Relaxed crystal structures

AlB8 (R-3m), relaxed in r2SCAN:
{"group": "R-3m", "cell": {"a": 2.922, "c": 26.527}, "sites": [["Al", "3a", 0, 0, 0], ["B", "6c", 0, 0, 0.0802], ["B", "6c", 0, 0, 0.1499], ["B", "6c", 0, 0, 0.2142], ["B", "6c", 0, 0, 0.2767]]}

AlB8 (Pm), relaxed in r2SCAN:
{"group": "Pm", "cell": {"a": 5.861, "b": 10.428, "c": 8.132, "beta": 90.19}, "sites": [["Al", "1b", 0.25, 0.5, 0.25], ["Al", "1b", 0.7454, 0.5, 0.2761], ["Al", "1b", 0.2963, 0.5, 0.7599], ["Al", "1b", 0.6583, 0.5, 0.8964], ["Al", "1a", 0.2593, 0, 0.7459], ["Al", "1a", 0.8784, 0, 0.4014], ["Al", "1a", 0.6254, 0, 0.099], ["B", "2c", 0.0121, 0.4146, 0.964], ["B", "2c", 0.0059, 0.0842, 0.0283], ["B", "2c", 0.0082, 0.3377, 0.1704], ["B", "2c", 0.0031, 0.1596, 0.8252], ["B", "2c", 0.1607, 0.307, 0.835], ["B", "2c", 0.8475, 0.3075, 0.8339], ["B", "2c", 0.1658, 0.1879, 0.164], ["B", "2c", 0.8517, 0.1896, 0.1669], ["B", "2c", 0.2559, 0.3269, 0.0469], ["B", "2c", 0.7614, 0.3272, 0.047], ["B", "2c", 0.2554, 0.1684, 0.9546], ["B", "2c", 0.7583, 0.1711, 0.9523], ["B", "2c", 0.0084, 0.3996, 0.3836], ["B", "2c", 0.0049, 0.0976, 0.6197], ["B", "2c", 0.5039, 0.415, 0.5335], ["B", "2c", 0.5086, 0.0843, 0.4698], ["B", "2c", 0.5051, 0.3366, 0.3317], ["B", "2c", 0.5113, 0.161, 0.673], ["B", "2c", 0.3474, 0.3048, 0.6587], ["B", "2c", 0.6648, 0.3098, 0.6644], ["B", "2c", 0.3496, 0.1867, 0.3332], ["B", "2c", 0.6635, 0.1916, 0.335], ["B", "2c", 0.2563, 0.3263, 0.4525], ["B", "2c", 0.7562, 0.3305, 0.4589], ["B", "2c", 0.2577, 0.1672, 0.5418], ["B", "2c", 0.7556, 0.1721, 0.5474], ["B", "2c", 0.5074, 0.4003, 0.1201], ["B", "2c", 0.5075, 0.0985, 0.8785]]}

AlB8 (C2/m), relaxed in r2SCAN:
{"group": "C2/m", "cell": {"a": 10.067, "b": 10.435, "c": 10.034, "beta": 108.71}, "sites": [["Al", "2a", 0, 0, 0], ["Al", "4i", 0.2581, 0, 0.131], ["Al", "4i", 0.2481, 0, 0.7449], ["Al", "2b", 0, 0.5, 0], ["Al", "2c", 0, 0, 0.5], ["B", "8j", 0.9838, 0.0856, 0.767], ["B", "8j", 0.483, 0.0837, 0.2705], ["B", "8j", 0.0837, 0.1628, 0.6645], ["B", "8j", 0.5846, 0.1604, 0.1671], ["B", "8j", 0.9977, 0.1961, 0.9101], ["B", "8j", 0.4974, 0.1887, 0.4135], ["B", "8j", 0.8391, 0.1918, 0.7519], ["B", "8j", 0.3386, 0.1904, 0.2555], ["B", "8j", 0.1468, 0.1717, 0.8508], ["B", "8j", 0.6471, 0.168, 0.3546], ["B", "8j", 0.8975, 0.1706, 0.6037], ["B", "8j", 0.3983, 0.171, 0.1042], ["B", "8j", 0.6932, 0.099, 0.0597], ["B", "8j", 0.1905, 0.0986, 0.5568]]}

AlB8 (P-3m1), relaxed in r2SCAN:
{"group": "P-3m1", "cell": {"a": 4.844, "c": 10.454}, "sites": [["Al", "1b", 0, 0, 0.5], ["Al", "2d", "1/3", "2/3", 0.5265], ["B", "6i", 0.4522, 0.5478, 0.0697], ["B", "6i", 0.2106, 0.7894, 0.3332], ["B", "6i", 0.5319, 0.4681, 0.2275], ["B", "6i", 0.1354, 0.8646, 0.1732]]}

AlB8 (P-1), relaxed in r2SCAN:
{"group": "P-1", "cell": {"a": 11.711, "b": 7.248, "c": 8.17, "alpha": 55.66, "beta": 89.87, "gamma": 66.1}, "sites": [["Al", "1a", 0, 0, 0], ["Al", "2i", 0.1961, -0.0059, 0.1345], ["Al", "1b", 0, 0, 0.5], ["Al", "1f", 0.5, 0, 0.5], ["Al", "2i", 0.2493, -0.0036, 0.5178], ["B", "2i", 0.8322, 0.172, 0.1299], ["B", "2i", 0.3346, 0.1667, 0.1305], ["B", "2i", 0.9176, 0.8313, 0.2997], ["B", "2i", 0.4188, 0.8298, 0.2995], ["B", "2i", 0.7916, 0.3282, 0.2539], ["B", "2i", 0.2962, 0.3195, 0.2589], ["B", "2i", 0.9564, 0.6765, 0.5797], ["B", "2i", 0.4552, 0.6769, 0.5806], ["B", "2i", 0.8554, 0.3927, 0.891], ["B", "2i", 0.3616, 0.3759, 0.8963], ["B", "2i", 0.0527, 0.6081, 0.2846], ["B", "2i", 0.5488, 0.6236, 0.2712], ["B", "2i", 0.6992, 0.3847, 0.894], ["B", "2i", 0.2022, 0.3791, 0.8941], ["B", "2i", 0.8903, 0.6207, 0.2751], ["B", "2i", 0.3933, 0.6145, 0.2774], ["B", "2i", 0.9133, 0.3433, 0.1247], ["B", "2i", 0.4162, 0.3363, 0.1244], ["B", "2i", 0.0856, 0.6566, 0.4682], ["B", "2i", 0.5838, 0.6638, 0.4605], ["B", "2i", 0.6644, 0.3419, 0.1219], ["B", "2i", 0.1663, 0.3417, 0.1236], ["B", "2i", 0.8334, 0.664, 0.4594], ["B", "2i", 0.3394, 0.6515, 0.4706], ["B", "2i", 0.8242, 0.201, 0.5318], ["B", "2i", 0.3268, 0.1961, 0.5356], ["B", "2i", 0.9242, 0.8017, 0.7317], ["B", "2i", 0.4255, 0.8015, 0.7328]]}

AlB8 (P-1), relaxed in r2SCAN:
{"group": "P-1", "cell": {"a": 11.701, "b": 7.28, "c": 8.183, "alpha": 55.44, "beta": 89.28, "gamma": 65.9}, "sites": [["Al", "2i", 0.2333, -0.0074, -0.0298], ["Al", "2i", 0.0493, 0.0033, 0.8282], ["Al", "1f", 0.5, 0, 0.5], ["Al", "2i", 0.245, -0.0027, 0.4929], ["B", "2i", 0.5811, 0.1719, 0.127], ["B", "2i", 0.0837, 0.1706, 0.1367], ["B", "2i", 0.6652, 0.8338, 0.2944], ["B", "2i", 0.1707, 0.8242, 0.3108], ["B", "2i", 0.546, 0.322, 0.2566], ["B", "2i", 0.0419, 0.3241, 0.2608], ["B", "2i", 0.7042, 0.681, 0.5754], ["B", "2i", 0.207, 0.6725, 0.5877], ["B", "2i", 0.6035, 0.3914, 0.8902], ["B", "2i", 0.1101, 0.3783, 0.9008], ["B", "2i", 0.7958, 0.6193, 0.2734], ["B", "2i", 0.3025, 0.6117, 0.2863], ["B", "2i", 0.4482, 0.3825, 0.8947], ["B", "2i", 0.9486, 0.3873, 0.8911], ["B", "2i", 0.6382, 0.6207, 0.2724], ["B", "2i", 0.1441, 0.6077, 0.2847], ["B", "2i", 0.6651, 0.3417, 0.1223], ["B", "2i", 0.1653, 0.3415, 0.127], ["B", "2i", 0.8339, 0.6637, 0.4602], ["B", "2i", 0.3381, 0.6532, 0.4721], ["B", "2i", 0.4146, 0.3379, 0.1238], ["B", "2i", 0.9128, 0.3484, 0.1255], ["B", "2i", 0.5822, 0.6652, 0.4582], ["B", "2i", 0.0886, 0.6483, 0.4774], ["B", "2i", 0.5764, 0.1952, 0.5325], ["B", "2i", 0.0737, 0.2007, 0.5242], ["B", "2i", 0.674, 0.8045, 0.7273], ["B", "2i", 0.1742, 0.7993, 0.726]]}

AlB8 (P-1), no spin, relaxed in r2SCAN:
{"group": "P-1", "cell": {"a": 11.707, "b": 7.275, "c": 8.185, "alpha": 55.44, "beta": 89.32, "gamma": 65.89}, "sites": [["Al", "2i", 0.2466, -0.0129, 0.9757], ["Al", "2i", 0.0519, 0.0062, 0.8445], ["Al", "1b", 0, 0, 0.5], ["Al", "2i", 0.2686, -0.007, 0.5151], ["B", "2i", 0.5794, 0.172, 0.1304], ["B", "2i", 0.0848, 0.1695, 0.1326], ["B", "2i", 0.6646, 0.8314, 0.2993], ["B", "2i", 0.1707, 0.826, 0.3059], ["B", "2i", 0.5433, 0.322, 0.2612], ["B", "2i", 0.0434, 0.3222, 0.2572], ["B", "2i", 0.7005, 0.6827, 0.5802], ["B", "2i", 0.2076, 0.6749, 0.5822], ["B", "2i", 0.6024, 0.3944, 0.8907], ["B", "2i", 0.1117, 0.377, 0.9008], ["B", "2i", 0.7962, 0.6175, 0.276], ["B", "2i", 0.3031, 0.6093, 0.2867], ["B", "2i", 0.4477, 0.3826, 0.8953], ["B", "2i", 0.9487, 0.3873, 0.8912], ["B", "2i", 0.6382, 0.6187, 0.2746], ["B", "2i", 0.1452, 0.6076, 0.2835], ["B", "2i", 0.6607, 0.3485, 0.1198], ["B", "2i", 0.1694, 0.3338, 0.1324], ["B", "2i", 0.8322, 0.6606, 0.4636], ["B", "2i", 0.3387, 0.6588, 0.4676], ["B", "2i", 0.4144, 0.3322, 0.128], ["B", "2i", 0.9119, 0.3516, 0.1198], ["B", "2i", 0.5807, 0.6651, 0.4591], ["B", "2i", 0.0885, 0.6493, 0.4732], ["B", "2i", 0.574, 0.1907, 0.5364], ["B", "2i", 0.0766, 0.2018, 0.5266], ["B", "2i", 0.669, 0.8116, 0.7231], ["B", "2i", 0.1773, 0.7977, 0.7303]]}

AlB8 (P21/c), relaxed in r2SCAN:
{"group": "P2_1/c", "cell": {"a": 13.267, "b": 5.168, "c": 8.652, "beta": 107.51}, "sites": [["Al", "4e", 0.0221, 0.1709, 0.393], ["Al", "4e", 0.4298, 0.6799, 0.5571], ["B", "4e", 0.0304, 0.7361, 0.8877], ["B", "4e", 0.1011, 0.1604, 0.1676], ["B", "4e", 0.1213, 0.6415, 0.7808], ["B", "4e", 0.1214, 0.6374, 0.567], ["B", "4e", 0.1847, 0.1612, 0.0399], ["B", "4e", 0.1889, 0.1585, 0.3687], ["B", "4e", 0.2182, 0.6655, 0.2186], ["B", "4e", 0.2245, 0.1615, 0.7222], ["B", "4e", 0.2549, 0.6571, 0.5713], ["B", "4e", 0.2549, 0.6586, 0.9008], ["B", "4e", 0.3206, 0.147, 0.161], ["B", "4e", 0.3224, 0.1426, 0.3679], ["B", "4e", 0.3386, 0.6567, 0.7779], ["B", "4e", 0.4076, 0.253, 0.0459], ["B", "4e", 0.4476, 0.0841, 0.7075], ["B", "4e", 0.4605, 0.688, 0.3173]]}

MgAlB15C (P21/c), no spin, relaxed in r2SCAN:
{"group": "P2_1/c", "cell": {"a": 13.125, "b": 5.171, "c": 8.651, "beta": 107.6}, "sites": [["Mg", "4e", 0.019, 0.1661, 0.3891], ["Al", "4e", 0.4268, 0.6801, 0.5539], ["C", "4e", 0.0342, 0.749, 0.8911], ["B", "4e", 0.0921, 0.1497, 0.1661], ["B", "4e", 0.1201, 0.6447, 0.7943], ["B", "4e", 0.119, 0.6325, 0.5567], ["B", "4e", 0.1846, 0.1628, 0.042], ["B", "4e", 0.1869, 0.1585, 0.3709], ["B", "4e", 0.2129, 0.6664, 0.2191], ["B", "4e", 0.2198, 0.1617, 0.7221], ["B", "4e", 0.2535, 0.6551, 0.5741], ["B", "4e", 0.2545, 0.6586, 0.9032], ["B", "4e", 0.3198, 0.1474, 0.1652], ["B", "4e", 0.3216, 0.1433, 0.3698], ["B", "4e", 0.3372, 0.6589, 0.7793], ["B", "4e", 0.4071, 0.2472, 0.0472], ["B", "4e", 0.4451, 0.0955, 0.7111], ["B", "4e", 0.4599, 0.6843, 0.3133]]}
